Relaxed surfaces of AlIr2O6 (P42/mnm)

Miller indices refer to the conventional cell with roughly a = 4.5 Å, c = 9.2 Å. A slab's termination, or an adsorbate's site, needn't be the most stable one. Unless it was free, the lattice is the bulk crystal's, which may come from another functional.

A (110) slab with OH added as an adsorbate (Al6HIr12O37), relaxed in r2SCAN with the first 33 atoms held:
56
Lattice="6.2869 0 0 0 9.1384 0 0 0 23.1054" pbc="T T F"
O 0 3.038 5.938
O 0 6.101 5.938
O 0 0 5.976
Al 0 4.569 7.012
O 1.955 1.436 7.066
O 4.332 1.436 7.066
Ir 0 1.552 7.109
O 1.924 4.569 7.075
O 4.363 4.569 7.075
Ir 0 7.587 7.109
O 1.955 7.702 7.066
O 4.332 7.702 7.066
Ir 3.143 3.014 7.213
Ir 3.143 6.124 7.213
Al 3.143 0 7.31
O 0 0 8.395
O 0 3.102 8.367
O 0 6.036 8.367
O 3.143 0 9.079
O 3.143 3.107 9.098
O 3.143 6.031 9.098
Al 0 0 10.303
O 1.207 1.476 10.303
Ir 3.143 1.545 10.303
O 5.08 1.476 10.303
Ir 0 3.029 10.303
O 1.265 4.569 10.303
Al 3.143 4.569 10.303
O 5.022 4.569 10.303
Ir 0 6.11 10.303
Ir 3.143 7.593 10.303
O 1.207 7.663 10.303
O 5.08 7.663 10.303
O 3.153 0.005 11.521
O 3.146 3.101 11.504
O 3.169 6.039 11.518
O 6.274 3.09 12.235
O 6.268 6.029 12.235
O 6.269 9.131 12.209
Al 3.14 9.112 13.289
Ir 3.138 2.996 13.385
O 1.909 4.546 13.45
O 1.954 1.419 13.531
Ir 6.283 1.539 13.497
O 4.35 4.552 13.513
Ir 3.126 6.091 13.509
Ir 6.275 7.574 13.479
O 1.945 7.681 13.455
O 4.321 7.667 13.544
O 4.324 1.419 13.55
Al 6.28 4.555 13.58
O 6.283 9.118 14.614
O 0.003 3.027 14.66
O 0.061 6.074 14.655
O 2.99 6.085 15.409
H 2.046 6.065 15.644

A (110) slab with O2H added as an adsorbate (Al6HIr12O38), relaxed in r2SCAN with the first 33 atoms held:
57
Lattice="6.2869 0 0 0 9.1384 0 0 0 23.1054" pbc="T T F"
O 0 3.038 5.938
O 0 6.101 5.938
O 0 0 5.976
Al 0 4.569 7.012
O 1.955 1.436 7.066
O 4.332 1.436 7.066
Ir 0 1.552 7.109
O 1.924 4.569 7.075
O 4.363 4.569 7.075
Ir 0 7.587 7.109
O 1.955 7.702 7.066
O 4.332 7.702 7.066
Ir 3.143 3.014 7.213
Ir 3.143 6.124 7.213
Al 3.143 0 7.31
O 0 0 8.395
O 0 3.102 8.367
O 0 6.036 8.367
O 3.143 0 9.079
O 3.143 3.107 9.098
O 3.143 6.031 9.098
Al 0 0 10.303
O 1.207 1.476 10.303
Ir 3.143 1.545 10.303
O 5.08 1.476 10.303
Ir 0 3.029 10.303
O 1.265 4.569 10.303
Al 3.143 4.569 10.303
O 5.022 4.569 10.303
Ir 0 6.11 10.303
Ir 3.143 7.593 10.303
O 1.207 7.663 10.303
O 5.08 7.663 10.303
O 3.146 0 11.505
O 3.151 3.081 11.555
O 3.146 6.053 11.551
O 6.286 6.037 12.223
O 6.281 9.127 12.2
O 6.284 3.084 12.256
Al 3.15 0.001 13.259
O 1.905 4.579 13.395
O 4.383 4.571 13.413
O 1.966 1.435 13.489
O 4.323 1.443 13.508
Ir 0.003 1.509 13.455
Al 0.002 4.606 13.508
Ir 3.146 6.117 13.544
Ir 0.006 7.587 13.464
O 1.967 7.7 13.484
O 4.329 7.698 13.487
Ir 3.143 3.02 13.558
O 0.006 6.091 14.628
O 6.286 9.13 14.624
O 6.262 3.143 14.684
O 3.08 3.13 15.293
O 3.137 6.026 15.274
H 0.449 3.092 15.52

A (110) slab with O2H added as an adsorbate (Al6HIr12O38), relaxed in r2SCAN with the first 33 atoms held:
57
Lattice="6.2869 0 0 0 9.1384 0 0 0 23.1054" pbc="T T F"
O 0 3.038 5.938
O 0 6.101 5.938
O 0 0 5.976
Al 0 4.569 7.012
O 1.955 1.436 7.066
O 4.332 1.436 7.066
Ir 0 1.552 7.109
O 1.924 4.569 7.075
O 4.363 4.569 7.075
Ir 0 7.587 7.109
O 1.955 7.702 7.066
O 4.332 7.702 7.066
Ir 3.143 3.014 7.213
Ir 3.143 6.124 7.213
Al 3.143 0 7.31
O 0 0 8.395
O 0 3.102 8.367
O 0 6.036 8.367
O 3.143 0 9.079
O 3.143 3.107 9.098
O 3.143 6.031 9.098
Al 0 0 10.303
O 1.207 1.476 10.303
Ir 3.143 1.545 10.303
O 5.08 1.476 10.303
Ir 0 3.029 10.303
O 1.265 4.569 10.303
Al 3.143 4.569 10.303
O 5.022 4.569 10.303
Ir 0 6.11 10.303
Ir 3.143 7.593 10.303
O 1.207 7.663 10.303
O 5.08 7.663 10.303
O 3.14 0.005 11.517
O 3.141 3.095 11.502
O 3.142 6.033 11.532
O 6.284 0.009 12.196
O 0.011 3.098 12.232
O 0.005 6.049 12.254
Al 3.144 9.118 13.282
Ir 3.144 2.997 13.375
O 1.956 1.418 13.538
O 4.336 1.42 13.517
Ir 0.007 1.538 13.489
O 1.917 4.536 13.543
O 4.379 4.543 13.468
Al 6.277 4.521 13.54
Ir 3.146 6.103 13.545
Ir 6.278 7.616 13.459
O 1.959 7.687 13.519
O 4.329 7.7 13.526
O 0.016 9.122 14.63
O 6.266 3.016 14.657
O 6.236 5.996 14.702
H 0.656 5.997 15.382
O 3.208 6.11 15.434
O 2.207 5.766 16.159
